Relaxed structures: I4/mcm W2B(101) on Cmcm NbB(111)

1 cell of W2B(101) on 1 of NbB(111), with [11-1] along [10-1]; the film is strained by +2.2% and −0.4% in the plane and −0.3% along its normal. The learned potential PET-MAD placed the film on the substrate, for up to three pairs of terminations. DFT then relaxed up to 6 Å on each side of the interface, with the rest of the substrate held and the rest of the film rigid, and the same atoms of each slab alone.

The interface (19 B, 12 Nb and 14 W atoms), relaxed in r2SCAN+rVV10:
45
Lattice="4.5663 0 0 -1.1868 4.5091 0 0 0 38.4" pbc="T T F"
B 1.218 3.875 7.001
Nb 0.127 0.001 7.098
Nb 2.412 1.817 7.604
B 0.116 2.564 7.623
B 3.576 3.246 9.093
Nb 1.291 3.988 9.313
Nb 0.193 1.231 9.723
B 2.473 1.971 9.936
B 1.37 2.653 11.307
Nb 3.657 3.396 11.499
Nb 2.56 0.649 11.955
B 0.277 1.379 12.146
B 3.747 2.083 13.509
Nb 1.464 2.814 13.7
Nb 0.37 0.069 14.161
B 2.655 0.804 14.349
B 1.555 1.506 15.723
Nb 3.835 2.231 15.916
Nb 1.56 3.992 16.367
B 0.468 0.232 16.543
B 3.928 0.926 17.938
Nb 1.634 1.655 18.137
Nb -0.661 3.424 18.55
B 1.642 4.154 18.724
W 3.939 1.106 20.233
W 1.587 2.953 20.718
B -0.726 3.553 20.83
W 1.659 0.554 22.055
B 2.785 4.38 22.214
W 3.84 2.284 22.68
W 1.556 3.037 23.816
B 2.602 0.943 24.239
W 0.362 0.298 24.39
W 3.795 2.42 25.653
B 1.543 1.767 25.8
W 1.408 4.19 26.229
W 0.309 0.413 27.411
B 0.188 2.821 27.833
W 2.504 2.177 27.983
W 1.361 4.303 29.21
B -0.912 3.66 29.379
W 0.223 1.597 29.913
W 2.522 2.323 31.029
B 3.575 0.167 31.372
W 0.162 4.181 31.413

The strained slab of I4/mcm W2B(101) alone (7 B and 14 W atoms), relaxed in r2SCAN+rVV10:
21
Lattice="4.5663 0 0 -1.1868 4.5091 0 0 0 25.6" pbc="T T F"
W 3.975 1.153 7.325
B -0.674 3.483 7.43
W 1.654 2.972 7.75
W 1.622 0.527 8.856
B 2.734 4.409 9.231
W 3.862 2.31 9.542
W 1.576 3.002 10.709
B 2.653 0.914 11.072
W 0.398 0.298 11.296
W 3.823 2.418 12.543
B 1.57 1.765 12.691
W 1.435 4.188 13.119
W 0.336 0.412 14.301
B 0.215 2.819 14.723
W 2.531 2.176 14.873
W 1.388 4.302 16.1
B -0.885 3.658 16.269
W 0.25 1.595 16.803
W 2.549 2.322 17.919
B 3.602 0.165 18.262
W 0.189 4.179 18.303
